Relaxed point defects in Hf2Ta6N9 (Amm2)

Each is one defect in a periodic cell, named by the atoms that it adds and removes. Nearby atoms may have rearranged, and its site needn't be the most stable one. Unless it was free, the lattice is the bulk crystal's, which may come from another functional.

One interstitial He atom (HeHf6N27Ta18), relaxed in r2SCAN with the lattice free:
52
Lattice="0 -8.9938 0 8.6705 8.9938 0 0 -13.4907 8.0314" pbc="T T T"
He 7.215 -0.004 0.018
N 2.88 -6.33 1.63
N 2.88 -2.673 1.63
N 5.772 -2.671 1.629
N 8.658 -2.671 1.629
N 5.772 2.662 1.629
N 8.658 2.662 1.629
N 2.88 -8.998 2.179
N 5.766 -0.004 2.187
N 8.664 -0.004 2.187
Ta 1.435 -10.469 2.705
Ta 1.435 -7.528 2.705
Ta 4.325 -7.528 2.705
Ta 2.88 -4.501 2.652
Ta 5.771 -4.501 2.65
Ta 4.325 -1.475 2.705
Ta 7.215 -1.478 2.711
Ta 7.215 1.469 2.711
Ta 8.659 4.492 2.65
N 2.88 -10.737 4.272
N 2.88 -7.26 4.272
N 5.768 -7.261 4.272
N 5.768 -1.742 4.272
N 8.662 -1.742 4.272
N 8.662 1.733 4.272
N 2.88 -13.495 4.718
N 5.771 -4.501 4.716
N 8.659 -4.501 4.716
Ta 1.435 -15.021 5.294
Ta 1.435 -11.969 5.294
Ta 4.325 -11.969 5.294
Ta 4.325 -6.027 5.294
Ta 7.215 -6.031 5.287
Ta 7.215 -2.972 5.287
Ta 2.88 -8.998 5.383
Ta 5.769 -8.998 5.384
Ta 8.661 -8.998 5.384
N 2.88 -15.302 6.785
N 2.88 -11.688 6.785
N 5.768 -11.681 6.78
N 5.768 -6.316 6.78
N 8.662 -6.316 6.78
N 8.662 -2.687 6.78
N 2.88 -17.992 7.456
N 5.769 -8.998 7.457
N 8.661 -8.998 7.457
Hf 1.435 -19.574 7.948
Hf 1.435 -16.41 7.948
Hf 4.325 -16.41 7.948
Hf 4.325 -10.58 7.948
Hf 7.215 -10.573 7.947
Hf 7.215 -7.423 7.947
